Relaxed point defects in CaSiP2 (P41212)

Each is one defect in a periodic cell, named by the atoms that it adds and removes. Nearby atoms may have rearranged, and its site needn't be the most stable one. Unless it was free, the lattice is the bulk crystal's, which may come from another functional.

Se in place of one P atom (Ca32P63SeSi32, atomic moments summing to 0.3 μB), relaxed in r2SCAN:
128
Lattice="7.1848 7.1848 0 -7.1848 7.1848 0 0 0 26.2402" pbc="T T T"
P -0.848 6.33 0.019
P -4.581 6.362 0.198
P 2.624 6.37 0.252
Si -0.911 4.389 1.152
Si -0.912 11.444 1.223
Si 2.696 4.4 1.294
Si 2.697 11.595 1.278
Ca -2.673 8.245 1.661
Ca 4.48 8.363 1.719
Ca 0.929 1.148 1.833
Ca 0.872 8.259 1.789
P -2.66 4.096 2.562
P 0.85 4.118 2.553
P -2.666 11.238 2.582
P 0.861 11.289 2.562
P -4.433 7.693 4.006
P -0.945 7.674 3.987
P 2.739 7.693 4.001
P 6.244 7.658 3.973
Ca -4.468 4.685 4.774
Ca 2.702 4.687 4.773
Ca -0.921 4.711 4.879
Ca -0.921 11.884 4.897
Si -6.291 8.01 5.244
Si 0.892 8.015 5.25
Si -2.682 8.006 5.401
Si 4.501 8.002 5.387
P 0.954 2.765 6.34
P 0.957 9.952 6.35
P -2.755 9.934 6.549
P 4.434 9.933 6.532
P -6.212 6.227 6.571
P 0.973 6.228 6.574
P -2.792 6.241 6.788
P 4.394 6.242 6.782
Si -0.83 2.676 7.711
Si -0.828 9.86 7.719
Si -0.837 6.299 7.869
Si -0.838 13.484 7.866
Ca -4.722 8.112 8.273
Ca 2.467 8.112 8.272
Ca 2.48 4.478 8.385
Ca 2.479 11.665 8.387
P -0.497 0.944 9.126
P -0.533 4.439 9.092
P -0.491 8.127 9.13
P -0.532 11.627 9.094
P -4.124 6.34 10.592
P 3.062 6.34 10.591
P -4.085 9.837 10.552
P 3.099 9.838 10.552
Ca -1.109 6.302 11.31
Ca 6.077 6.303 11.31
Ca -1.126 2.669 11.416
Ca -1.125 9.854 11.417
Si -4.429 4.481 11.818
Si 2.757 4.481 11.818
Si -4.421 8.108 11.97
Si 2.764 8.108 11.969
P 0.8 4.538 12.893
P 0.8 11.722 12.894
P 0.838 0.851 13.14
P -2.616 4.551 13.108
P 0.839 8.036 13.14
P -2.615 11.736 13.107
P -2.635 8.019 13.336
P 4.55 8.019 13.335
Si 0.909 2.779 14.289
Si 0.909 9.964 14.291
Si -2.699 2.77 14.438
Si -2.699 9.955 14.438
Ca -4.512 6.079 14.798
Ca 2.672 6.079 14.797
Ca -0.883 6.091 14.927
Ca -0.882 13.276 14.928
P -0.846 3.084 15.682
P 2.649 3.121 15.698
P -0.847 10.269 15.683
P 2.65 10.306 15.699
P -6.241 6.706 17.109
P -2.745 6.674 17.122
P 0.942 6.708 17.104
P 4.442 6.675 17.12
Ca -2.709 9.681 17.884
Ca 4.477 9.683 17.883
Ca 0.921 2.479 18.01
Ca 0.921 9.668 18.012
Si -0.894 6.358 18.369
Si 6.291 6.359 18.371
Si -4.499 6.368 18.518
Si 2.685 6.367 18.512
P -0.957 4.419 19.465
P -0.959 11.606 19.47
P -4.429 4.44 19.668
P 2.758 4.435 19.654
P -0.974 8.142 19.695
P 6.208 8.142 19.7
P -4.393 8.125 19.914
P 2.794 8.128 19.903
Si 0.833 4.509 20.826
Si 0.828 11.696 20.835
Si 0.835 0.881 20.991
Si 0.84 8.065 20.985
Ca -2.455 6.255 21.397
Ca 4.715 6.255 21.387
Ca -2.487 2.712 21.495
Ca -2.481 9.88 21.497
P 0.534 2.747 22.201
P 0.505 6.235 22.238
P 0.535 9.926 22.203
P 0.489 13.422 22.255
P -3.04 4.52 23.695
P 4.046 4.509 23.666
P -3.015 8.021 23.711
P 4.106 8.039 23.69
Ca -5.974 8.099 24.344
Ca 1.098 8.053 24.39
Ca 1.086 4.503 24.527
Ca 1.242 11.664 24.46
Si -2.765 9.878 24.919
Si 4.433 9.873 24.935
Si 4.242 6.263 24.992
Si -2.771 6.262 25.083
P -0.8 2.592 26.032
P -0.793 9.815 25.978
Se 6.309 6.313 26.235
P -4.558 9.796 26.226
P 2.614 9.787 26.222

Se in place of one P atom (Ca64P127SeSi64, charge +1), relaxed in r2SCAN:
256
Lattice="14.3696 0 0 0 14.3696 0 0 0 26.2402" pbc="T T T"
P 2.631 2.629 0.013
P 9.821 2.624 0
P 6.346 6.337 0.002
P 13.532 6.344 0.011
P 2.634 9.806 0.012
P 9.816 9.81 0.004
P 6.345 13.528 0.006
P 13.532 13.521 0.011
P 2.657 6.372 0.243
P 9.835 6.365 0.222
P 2.652 13.542 0.24
P 9.833 13.554 0.221
Si 6.276 4.413 1.167
Si 13.464 4.415 1.171
Si 6.274 11.601 1.168
Si 13.461 11.595 1.175
Si 2.711 4.422 1.332
Si 9.893 4.419 1.313
Si 2.705 11.597 1.329
Si 9.89 11.607 1.314
Ca 4.523 1.111 1.704
Ca 11.705 1.109 1.698
Ca 4.524 8.302 1.707
Ca 11.702 8.303 1.704
Ca 8.073 1.105 1.824
Ca 0.887 8.292 1.834
Ca 8.072 8.291 1.824
Ca 0.89 1.113 1.85
P 8.039 4.111 2.55
P 0.852 4.114 2.561
P 4.544 4.065 2.583
P 11.727 4.065 2.573
P 0.85 11.293 2.561
P 4.541 11.256 2.583
P 8.036 11.301 2.551
P 11.72 11.261 2.579
P 2.746 0.518 4.024
P 6.243 0.479 3.994
P 9.929 0.519 4.018
P 13.425 0.479 3.996
P 2.745 7.702 4.022
P 6.243 7.663 3.994
P 9.929 7.702 4.019
P 13.425 7.664 3.995
Ca 2.713 4.695 4.768
Ca 9.896 4.693 4.762
Ca 2.711 11.878 4.767
Ca 9.893 11.88 4.763
Ca 6.263 4.704 4.883
Ca 13.444 4.705 4.883
Ca 6.262 11.889 4.882
Ca 13.443 11.887 4.884
Si 0.889 0.829 5.26
Si 8.075 0.83 5.257
Si 0.889 8.014 5.258
Si 8.075 8.014 5.257
Si 4.508 0.823 5.408
Si 11.688 0.823 5.407
Si 4.506 8.008 5.406
Si 11.689 8.008 5.405
P 0.947 2.774 6.348
P 8.133 2.775 6.347
P 0.947 9.958 6.348
P 8.132 9.959 6.347
P 4.432 2.75 6.565
P 11.617 2.751 6.563
P 0.963 6.218 6.568
P 8.15 6.218 6.568
P 4.432 9.934 6.565
P 11.616 9.934 6.564
P 0.963 13.402 6.569
P 8.149 13.403 6.568
P 4.406 6.236 6.786
P 11.589 6.236 6.785
P 4.405 13.42 6.787
P 11.588 13.421 6.786
Si 6.358 2.678 7.726
Si 13.541 2.678 7.726
Si 6.357 9.862 7.726
Si 13.541 9.862 7.726
Si 6.351 6.294 7.876
Si 13.534 6.295 7.876
Si 6.35 13.479 7.876
Si 13.533 13.479 7.877
Ca 2.472 0.924 8.258
Ca 9.657 0.924 8.258
Ca 2.472 8.109 8.258
Ca 9.657 8.109 8.258
Ca 2.484 4.476 8.375
Ca 9.67 4.477 8.374
Ca 2.484 11.66 8.375
Ca 9.669 11.66 8.374
P 6.696 0.942 9.139
P 13.88 0.942 9.138
P 6.66 4.439 9.111
P 13.843 4.439 9.111
P 6.697 8.127 9.139
P 13.88 8.127 9.138
P 6.659 11.624 9.111
P 13.843 11.624 9.111
P 3.1 2.651 10.555
P 10.288 2.652 10.553
P 3.06 6.339 10.582
P 10.247 6.34 10.581
P 3.101 9.837 10.555
P 10.288 9.837 10.554
P 3.059 13.523 10.582
P 10.247 13.523 10.581
Ca 6.068 6.302 11.307
Ca 13.254 6.302 11.307
Ca 6.068 13.486 11.308
Ca 13.254 13.485 11.307
Ca 6.058 2.669 11.431
Ca 13.244 2.67 11.432
Ca 6.06 9.854 11.434
Ca 13.245 9.854 11.434
Si 2.75 4.484 11.815
Si 9.936 4.484 11.813
Si 2.75 11.668 11.816
Si 9.936 11.668 11.815
Si 2.758 0.915 11.965
Si 9.944 0.916 11.963
Si 2.759 8.102 11.966
Si 9.944 8.102 11.965
P 0.805 4.543 12.907
P 7.99 4.544 12.903
P 0.806 11.727 12.908
P 7.99 11.727 12.905
P 0.833 0.844 13.13
P 8.017 0.844 13.125
P 4.548 4.561 13.124
P 11.734 4.562 13.123
P 0.834 8.031 13.13
P 8.019 8.03 13.128
P 4.548 11.746 13.125
P 11.734 11.746 13.124
P 4.531 0.82 13.346
P 11.718 0.819 13.345
P 4.533 8.006 13.346
P 11.719 8.006 13.345
Si 0.905 2.771 14.286
Si 8.087 2.771 14.28
Si 0.906 9.957 14.29
Si 8.09 9.957 14.288
Si 4.473 2.765 14.433
Si 11.657 2.765 14.43
Si 4.475 9.95 14.437
Si 11.659 9.95 14.436
Ca 2.66 6.078 14.802
Ca 9.843 6.079 14.8
Ca 2.658 13.26 14.806
Ca 9.842 13.259 14.801
Ca 6.294 6.088 14.918
Ca 13.479 6.089 14.918
Ca 6.291 13.267 14.919
Ca 13.479 13.269 14.921
P 2.642 3.117 15.7
P 6.328 3.078 15.669
P 9.823 3.117 15.692
P 13.511 3.078 15.671
P 2.644 10.3 15.702
P 6.328 10.262 15.674
P 9.827 10.301 15.699
P 13.513 10.262 15.675
P 0.933 6.705 17.114
P 4.433 6.669 17.138
P 8.115 6.709 17.106
P 11.62 6.673 17.134
P 0.931 13.902 17.124
P 4.428 13.86 17.143
P 8.112 13.888 17.103
P 11.62 13.853 17.138
Ca 11.642 2.484 17.843
Ca 4.478 2.491 17.859
Ca 4.472 9.681 17.875
Ca 11.652 9.681 17.873
Ca 0.91 2.486 17.977
Ca 8.095 2.482 17.983
Ca 0.915 9.67 17.987
Ca 8.101 9.666 17.988
Si 6.288 6.362 18.375
Si 13.469 6.375 18.374
Si 6.286 13.538 18.374
Si 13.467 13.547 18.382
Si 2.673 6.384 18.52
Si 9.854 6.376 18.511
Si 2.67 13.548 18.526
Si 9.849 13.533 18.507
P 6.225 4.413 19.463
P 13.394 4.42 19.473
P 6.229 11.597 19.469
P 13.41 11.604 19.475
P 6.208 0.968 19.682
P 13.375 0.982 19.703
P 2.75 4.447 19.686
P 9.918 4.444 19.661
P 6.214 8.156 19.688
P 13.397 8.161 19.694
P 2.744 11.63 19.696
P 9.927 11.618 19.679
P 9.939 0.939 19.879
P 2.774 0.957 19.921
P 2.774 8.14 19.915
P 9.957 8.138 19.902
Si 8.003 4.516 20.838
Si 0.82 4.64 20.766
Si 0.817 11.685 20.849
Si 8.005 11.691 20.845
Si 0.824 0.776 20.936
Si 8.006 0.886 20.99
Si 0.827 8.091 20.998
Si 8.014 8.078 20.995
Ca 4.72 6.268 21.387
Ca 11.865 6.274 21.379
Ca 4.719 13.444 21.387
Ca 11.857 13.442 21.377
Ca 4.75 2.713 21.509
Ca 11.697 2.714 21.464
Ca 4.702 9.896 21.498
Ca 11.866 9.897 21.494
P 7.747 2.748 22.225
Se 0.499 2.755 22.233
P 0.51 9.934 22.241
P 7.71 9.932 22.233
P 7.675 6.245 22.259
P 0.468 6.255 22.271
P 0.456 13.417 22.28
P 7.674 13.428 22.259
P 4.097 0.849 23.701
P 11.323 0.849 23.696
P 4.062 4.531 23.674
P 11.283 4.536 23.671
P 4.111 8.031 23.703
P 11.305 8.034 23.699
P 4.074 11.718 23.677
P 11.266 11.718 23.674
Ca 8.299 0.881 24.446
Ca 8.293 8.07 24.444
Ca 1.116 0.821 24.539
Ca 1.11 8.083 24.459
Ca 8.31 4.519 24.563
Ca 1.135 4.566 24.643
Ca 1.123 11.681 24.577
Ca 8.304 11.7 24.562
Si 4.425 2.701 24.938
Si 11.619 2.703 24.933
Si 4.43 9.885 24.939
Si 11.614 9.887 24.938
Si 4.419 6.27 25.087
Si 11.608 6.274 25.085
Si 4.419 13.454 25.088
Si 11.608 13.453 25.084
P 6.373 2.643 26.02
P 13.57 2.649 26.012
P 6.374 9.828 26.026
P 13.559 9.826 26.03

Se in place of one P atom (Ca32P63SeSi32, charge +1), relaxed in HSE06:
128
Lattice="7.1848 7.1848 0 -7.1848 7.1848 0 0 0 26.2402" pbc="T T T"
P -0.829 6.342 0.015
P -0.827 13.516 0.012
P -4.536 6.347 0.226
P 2.653 6.361 0.228
Si -0.901 4.408 1.16
Si -0.9 11.587 1.163
Si 2.712 4.418 1.325
Si 2.71 11.592 1.32
Ca -2.665 8.294 1.701
Ca 4.523 8.29 1.7
Ca 0.89 8.286 1.834
Ca 0.893 1.111 1.856
P -2.634 4.042 2.565
P 0.852 4.096 2.553
P -2.635 11.233 2.57
P 0.854 11.271 2.553
P -0.942 7.639 3.993
P 6.242 7.637 3.995
P -4.434 7.675 4.01
P 2.749 7.678 4.006
Ca -4.471 4.685 4.767
Ca 2.714 4.689 4.768
Ca -0.919 4.699 4.894
Ca -0.917 11.882 4.896
Si -6.289 8.006 5.253
Si 0.895 8.007 5.25
Si -2.68 8 5.401
Si 4.502 7.999 5.401
P 0.959 2.763 6.339
P 0.96 9.947 6.34
P -2.757 9.93 6.538
P 4.428 9.931 6.537
P -6.206 6.222 6.574
P 0.979 6.224 6.573
P -2.795 6.238 6.79
P 4.389 6.238 6.79
Si -0.83 2.668 7.701
Si -0.829 9.852 7.701
Si -0.837 6.298 7.857
Si -0.837 13.483 7.857
Ca -4.721 8.109 8.271
Ca 2.463 8.109 8.271
Ca 2.475 4.478 8.383
Ca 2.475 11.663 8.382
P -0.485 0.942 9.119
P -0.522 4.435 9.077
P -0.485 8.126 9.119
P -0.522 11.62 9.077
P -4.117 6.341 10.6
P 3.068 6.34 10.601
P -4.079 9.833 10.559
P 3.107 9.834 10.558
Ca -1.121 6.296 11.281
Ca 6.063 6.296 11.281
Ca -1.13 2.668 11.398
Ca -1.132 9.852 11.397
Si -4.432 4.477 11.818
Si 2.753 4.477 11.818
Si -4.423 8.108 11.976
Si 2.762 8.109 11.974
P 0.795 4.538 12.889
P 0.794 11.724 12.887
P 0.835 0.846 13.144
P -2.618 4.554 13.104
P 0.834 8.03 13.14
P -2.617 11.738 13.105
P -2.635 8.014 13.34
P 4.549 8.014 13.339
Si 0.909 2.778 14.278
Si 0.906 9.962 14.273
Si -2.702 2.77 14.424
Si -2.701 9.954 14.426
Ca -4.519 6.081 14.776
Ca 2.667 6.079 14.773
Ca -0.886 6.091 14.895
Ca -0.883 13.275 14.897
P -0.849 3.102 15.67
P 2.648 3.139 15.688
P -0.847 10.287 15.669
P 2.644 10.325 15.682
P -6.252 6.742 17.12
P -2.755 6.703 17.125
P 0.931 6.717 17.106
P 4.436 6.689 17.122
Ca -2.7 9.684 17.836
Ca 4.466 9.674 17.819
Ca 0.912 2.489 17.96
Ca 0.912 9.673 17.969
Si -0.906 6.372 18.363
Si 6.281 6.368 18.371
Si -4.507 6.38 18.509
Si 2.675 6.371 18.497
P -0.987 4.426 19.464
P -0.97 11.613 19.464
P -4.439 4.45 19.649
P 2.757 4.44 19.656
P -0.987 8.151 19.692
P 6.181 8.159 19.705
P -4.389 8.141 19.921
P 2.781 8.124 19.89
Si 0.823 4.641 20.739
Si 0.823 11.695 20.817
Si -6.354 7.96 20.915
Si 0.831 8.08 20.97
Ca -2.475 6.268 21.403
Ca 4.702 6.26 21.4
Ca -2.652 2.712 21.473
Ca -2.418 9.895 21.524
Se 0.499 2.757 22.191
P 0.481 6.254 22.248
P 0.561 9.934 22.203
P 0.469 13.413 22.256
P -3.092 4.533 23.673
P 4.061 4.529 23.675
P -3.09 8.033 23.718
P 4.131 8.03 23.712
Ca 1.131 8.086 24.449
Ca -6.059 8.006 24.531
Ca 1.147 4.564 24.619
Ca 1.146 11.68 24.556
Si -2.754 9.89 24.947
Si 4.44 9.89 24.941
Si -2.758 6.263 25.093
Si 4.429 6.259 25.092
P -0.778 2.651 25.992
P -0.792 9.828 26.006
P 2.618 2.636 26.233
P 2.632 9.811 26.231

Se in place of one P atom (Ca32P63SeSi32, charge -1), relaxed in HSE06:
128
Lattice="7.1848 7.1848 0 -7.1848 7.1848 0 0 0 26.2402" pbc="T T T"
P -0.843 6.32 0.035
P -0.852 13.498 0.021
P -4.554 6.326 0.224
P 2.624 6.336 0.221
Si -0.919 4.395 1.179
Si -0.908 11.573 1.164
Si 2.69 4.397 1.312
Si 2.691 11.575 1.316
Ca -2.675 8.274 1.669
Ca 4.511 8.27 1.671
Ca 0.875 1.08 1.806
Ca 0.872 8.255 1.779
P -2.661 4.025 2.581
P 0.841 4.069 2.566
P -2.652 11.217 2.566
P 0.841 11.244 2.564
P -0.949 7.635 3.994
P 6.238 7.634 3.997
P -4.442 7.67 4.001
P 2.742 7.672 3.999
Ca 2.707 4.686 4.748
Ca -4.481 4.685 4.752
Ca -0.927 4.695 4.878
Ca -0.927 11.878 4.875
Si -6.291 8.009 5.246
Si 0.892 8.009 5.243
Si -2.69 8.001 5.393
Si 4.493 8.001 5.393
P 0.954 2.764 6.34
P 0.954 9.948 6.338
P -2.757 9.93 6.538
P 4.428 9.929 6.539
P -6.214 6.225 6.57
P 0.972 6.226 6.569
P -2.797 6.243 6.787
P 4.387 6.242 6.786
Si -0.831 2.675 7.705
Si -0.831 9.86 7.704
Si -0.839 6.299 7.858
Si -0.841 13.483 7.858
Ca -4.727 8.114 8.275
Ca 2.458 8.115 8.274
Ca 2.471 4.488 8.387
Ca 2.471 11.674 8.385
P -0.493 0.944 9.12
P -0.521 4.442 9.085
P -0.493 8.13 9.119
P -0.523 11.625 9.084
P 3.108 9.855 10.545
P -4.109 6.353 10.586
P 3.079 6.354 10.584
P -4.081 9.849 10.552
Ca -1.111 6.312 11.324
Ca 6.075 6.311 11.324
Ca -1.129 2.681 11.421
Ca -1.129 9.865 11.422
Si -4.429 4.497 11.82
Si 2.757 4.497 11.819
Si -4.421 8.118 11.972
Si 2.765 8.124 11.963
P 0.799 4.549 12.884
P 0.799 11.739 12.887
P 0.838 0.869 13.132
P -2.618 4.569 13.107
P 0.837 8.052 13.116
P -2.616 11.752 13.106
P -2.635 8.034 13.331
P 4.551 8.035 13.322
Si 0.906 2.795 14.288
Si 0.905 9.976 14.277
Si -2.689 2.783 14.434
Si -2.7 9.971 14.437
Ca -4.513 6.111 14.831
Ca 2.68 6.107 14.817
Ca -0.889 6.103 14.961
Ca -0.893 13.308 14.971
P -0.84 3.123 15.682
P 2.643 3.163 15.685
P -0.844 10.308 15.67
P 2.649 10.338 15.671
P 0.95 6.748 17.065
P -6.235 6.779 17.115
P -2.76 6.77 17.111
P 4.442 6.758 17.11
Ca -2.706 9.699 17.879
Ca 4.483 9.675 17.875
Ca 0.933 9.672 18.006
Ca 0.941 2.551 18.1
Si 6.284 6.385 18.341
Si -0.862 6.373 18.366
Si -4.497 6.394 18.507
Si 2.62 6.38 18.56
P -0.95 11.619 19.426
P -0.97 4.429 19.452
P 2.845 4.428 19.647
P -4.404 4.454 19.641
P 6.224 8.14 19.711
P -0.971 8.169 19.676
P 2.805 8.167 19.91
P -4.4 8.122 19.952
Si 0.901 5.332 20.264
Si 0.839 11.67 20.796
Si -6.354 7.949 21.006
Si 0.84 8.013 20.953
Ca 4.702 6.249 21.344
Ca -2.43 6.264 21.363
Ca -2.476 2.691 21.48
Ca -2.434 9.886 21.489
P 0.546 9.93 22.168
P 0.473 13.342 22.25
Se 0.482 2.593 22.318
P 0.512 6.234 22.272
P -3.074 4.518 23.681
P 4.069 4.514 23.679
P -3.084 8.007 23.718
P 4.097 8.01 23.715
Ca 1.117 8.07 24.347
Ca 1.132 4.493 24.509
Ca -6.105 7.973 24.455
Ca 1.137 11.642 24.491
Si -2.767 9.868 24.94
Si 4.432 9.866 24.943
Si -2.763 6.249 25.1
Si 4.405 6.246 25.091
P -0.803 2.637 26.031
P -0.807 9.815 26.011
P 2.606 2.61 26.232
P 2.616 9.793 26.229

Se in place of one P atom (Ca32P63SeSi32, atomic moments summing to 0.3 μB), relaxed in HSE06:
128
Lattice="7.1848 7.1848 0 -7.1848 7.1848 0 0 0 26.2402" pbc="T T T"
P -0.833 6.34 0.014
P -0.833 13.515 0.008
P -4.547 6.347 0.212
P 2.641 6.357 0.212
Si -0.904 4.405 1.149
Si -0.902 11.585 1.15
Si 2.703 4.412 1.301
Si 2.703 11.59 1.301
Ca -2.669 8.291 1.674
Ca 4.52 8.285 1.674
Ca 0.888 1.095 1.809
Ca 0.885 8.273 1.794
P 0.849 4.086 2.542
P 0.851 11.262 2.543
P -2.642 4.04 2.554
P -2.643 11.23 2.553
P -0.943 7.64 3.986
P 6.242 7.638 3.987
P -4.436 7.675 3.999
P 2.747 7.677 3.997
Ca -4.472 4.684 4.746
Ca 2.712 4.688 4.746
Ca -0.919 4.698 4.874
Ca -0.918 11.88 4.874
Si -6.289 8.006 5.243
Si 0.896 8.006 5.242
Si -2.682 7.998 5.391
Si 4.501 7.998 5.391
P 0.959 2.76 6.336
P 0.959 9.945 6.336
P -2.755 9.929 6.531
P 4.43 9.929 6.531
P -6.207 6.221 6.567
P 0.978 6.222 6.567
P -2.795 6.238 6.783
P 4.39 6.237 6.783
Si -0.829 2.669 7.698
Si -0.829 9.854 7.698
Si -0.837 6.296 7.853
Si -0.837 13.48 7.853
Ca -4.721 8.108 8.269
Ca 2.463 8.108 8.269
Ca 2.476 4.477 8.38
Ca 2.477 11.663 8.38
P -0.487 0.94 9.116
P -0.521 4.435 9.078
P -0.487 8.126 9.116
P -0.521 11.62 9.078
P -4.117 6.34 10.598
P 3.068 6.339 10.597
P -4.083 9.835 10.561
P 3.104 9.835 10.56
Ca -1.119 6.298 11.298
Ca 6.064 6.297 11.298
Ca -1.132 2.667 11.408
Ca -1.134 9.852 11.408
Si -4.434 4.48 11.823
Si 2.75 4.479 11.823
Si -4.427 8.106 11.977
Si 2.759 8.106 11.975
P 0.792 4.537 12.893
P 0.792 11.724 12.891
P 0.832 0.846 13.144
P -2.621 4.554 13.11
P 0.831 8.03 13.137
P -2.622 11.737 13.11
P -2.64 8.014 13.341
P 4.546 8.014 13.339
Si 0.903 2.777 14.286
Si 0.902 9.96 14.279
Si -2.703 2.768 14.432
Si -2.705 9.953 14.434
Ca -4.521 6.081 14.809
Ca 2.665 6.079 14.804
Ca -0.892 6.088 14.933
Ca -0.888 13.272 14.934
P -0.852 3.098 15.678
P 2.643 3.135 15.692
P -0.85 10.282 15.672
P 2.642 10.319 15.684
P -6.252 6.739 17.128
P -2.753 6.707 17.133
P 0.933 6.715 17.112
P 4.44 6.694 17.129
Ca -2.708 9.685 17.877
Ca 4.464 9.672 17.863
Ca 0.915 2.487 18.012
Ca 0.914 9.67 17.997
Si -0.899 6.367 18.379
Si 6.285 6.371 18.39
Si -4.51 6.378 18.524
Si 2.674 6.367 18.51
P -0.986 4.424 19.467
P -0.969 11.599 19.455
P 2.744 11.623 19.646
P 2.757 4.447 19.663
P -0.976 8.16 19.689
P 6.196 8.16 19.717
P -4.397 8.126 19.936
P 2.778 8.124 19.895
Si 0.821 4.699 20.738
Si 0.821 11.68 20.814
Si -6.355 7.91 20.955
Si 0.831 8.078 20.985
Ca -2.459 6.267 21.385
Ca 4.716 6.256 21.382
Ca -2.61 2.709 21.475
Ca -2.404 9.893 21.525
Se 0.53 2.753 22.151
P 0.476 6.267 22.243
P 0.573 9.934 22.188
P 0.463 13.367 22.251
P -3.088 4.533 23.672
P 4.063 4.531 23.673
P -3.081 8.027 23.712
P 4.133 8.028 23.705
Ca -6.071 8.011 24.436
Ca 1.132 8.089 24.378
Ca 1.147 11.672 24.515
Ca 1.133 4.555 24.555
Si -2.758 9.887 24.934
Si 4.438 9.886 24.931
Si -2.759 6.262 25.089
Si 4.424 6.26 25.086
P -0.781 2.648 25.986
P -0.797 9.825 25.997
P 2.609 2.627 26.214
P 2.627 9.803 26.22

La in place of one Ca atom (Ca31LaP64Si32, charge -1), relaxed in r2SCAN:
128
Lattice="7.1848 7.1848 0 -7.1848 7.1848 0 0 0 26.2402" pbc="T T T"
P -0.841 6.342 0.025
P -0.84 13.525 0.022
P -4.555 6.361 0.213
P 2.631 6.361 0.215
Si -0.911 4.412 1.169
Si -0.909 11.596 1.166
Si 2.695 4.42 1.311
Si 2.695 11.606 1.309
Ca -2.674 8.297 1.66
Ca 4.511 8.297 1.66
Ca 0.88 1.092 1.78
Ca 0.88 8.278 1.779
P -2.655 4.074 2.579
P 0.847 4.105 2.566
P -2.652 11.258 2.578
P 0.847 11.289 2.564
P -4.44 7.697 4.001
P -0.943 7.662 3.986
P 2.745 7.695 4.001
P 6.242 7.662 3.986
Ca -4.477 4.687 4.762
Ca 2.709 4.685 4.763
Ca -0.921 4.703 4.886
Ca -0.92 11.888 4.886
Si -6.29 8.009 5.249
Si 0.895 8.008 5.249
Si -2.684 8 5.396
Si 4.5 8.001 5.396
P 0.959 2.761 6.352
P 0.96 9.945 6.351
P -2.753 9.928 6.546
P 4.432 9.928 6.546
P -6.208 6.229 6.582
P 0.977 6.228 6.582
P -2.792 6.242 6.794
P 4.392 6.243 6.794
Si -0.827 2.672 7.719
Si -0.827 9.857 7.717
Si -0.836 6.299 7.874
Si -0.837 13.485 7.873
Ca -4.719 8.111 8.285
Ca 2.466 8.111 8.283
Ca 2.487 4.476 8.392
Ca 2.486 11.66 8.391
P -0.497 0.944 9.136
P -0.531 4.439 9.097
P -0.496 8.129 9.134
P -0.532 11.625 9.093
P -4.114 6.336 10.585
P 3.055 6.332 10.59
P -4.097 9.839 10.574
P 3.099 9.836 10.567
Ca -1.103 6.304 11.311
Ca 6.069 6.301 11.305
Ca -1.13 2.67 11.425
Ca -1.134 9.856 11.415
Si -4.428 4.483 11.817
Si 2.756 4.486 11.826
Si -4.416 8.088 11.966
Si 2.761 8.095 11.966
P 0.807 4.549 12.927
P 0.803 11.728 12.897
P -2.619 4.56 13.115
P -6.346 8 13.132
P 0.839 8.019 13.139
P -2.613 11.749 13.114
P -2.625 7.995 13.326
P 4.543 8.002 13.335
Si 0.908 2.748 14.275
Si 0.912 9.956 14.272
Si -2.722 2.761 14.418
Si -2.667 9.942 14.408
Ca -4.514 6.078 14.814
Ca 2.674 6.072 14.821
Ca -0.886 6.089 14.939
Ca -0.884 13.28 14.936
P -0.864 3.039 15.661
P 2.678 3.062 15.666
P -0.832 10.258 15.671
P 2.638 10.291 15.691
P -6.248 6.734 17.136
P -2.74 6.651 17.144
P 0.94 6.602 17.151
P 4.436 6.653 17.151
Ca -2.643 9.673 17.884
Ca 4.425 9.679 17.905
La 0.92 2.615 18.027
Ca 0.924 9.646 18.016
Si -0.908 6.356 18.42
Si 6.288 6.36 18.407
Si -4.501 6.369 18.541
Si 2.693 6.359 18.563
P -0.98 4.406 19.53
P -0.953 11.581 19.466
P -0.974 1.004 19.698
P 2.761 4.429 19.727
P -0.966 8.177 19.699
P 2.749 11.613 19.663
P 2.787 8.146 19.915
P -4.402 8.165 19.902
Si 0.826 11.684 20.839
Si 0.82 4.498 20.888
Si 0.834 0.918 21.006
Si 0.834 8.09 21.012
Ca -2.454 6.279 21.406
Ca 4.758 6.273 21.404
Ca -2.467 2.719 21.526
Ca -2.456 9.907 21.521
P 0.539 2.751 22.242
P 0.484 6.273 22.238
P 0.547 9.943 22.22
P 0.509 13.427 22.208
P -3.092 4.546 23.683
P 4.088 4.546 23.682
P -3.063 8.039 23.718
P 4.134 8.036 23.718
Ca -6.076 8.076 24.388
Ca 1.115 8.084 24.39
Ca 1.127 4.526 24.512
Ca 1.129 11.709 24.501
Si -2.759 9.9 24.93
Si 4.429 9.899 24.931
Si -2.766 6.274 25.089
Si 4.419 6.272 25.09
P -0.804 2.653 26.02
P -0.803 9.838 26.014
P 2.614 2.637 26.224
P 2.615 9.823 26.222
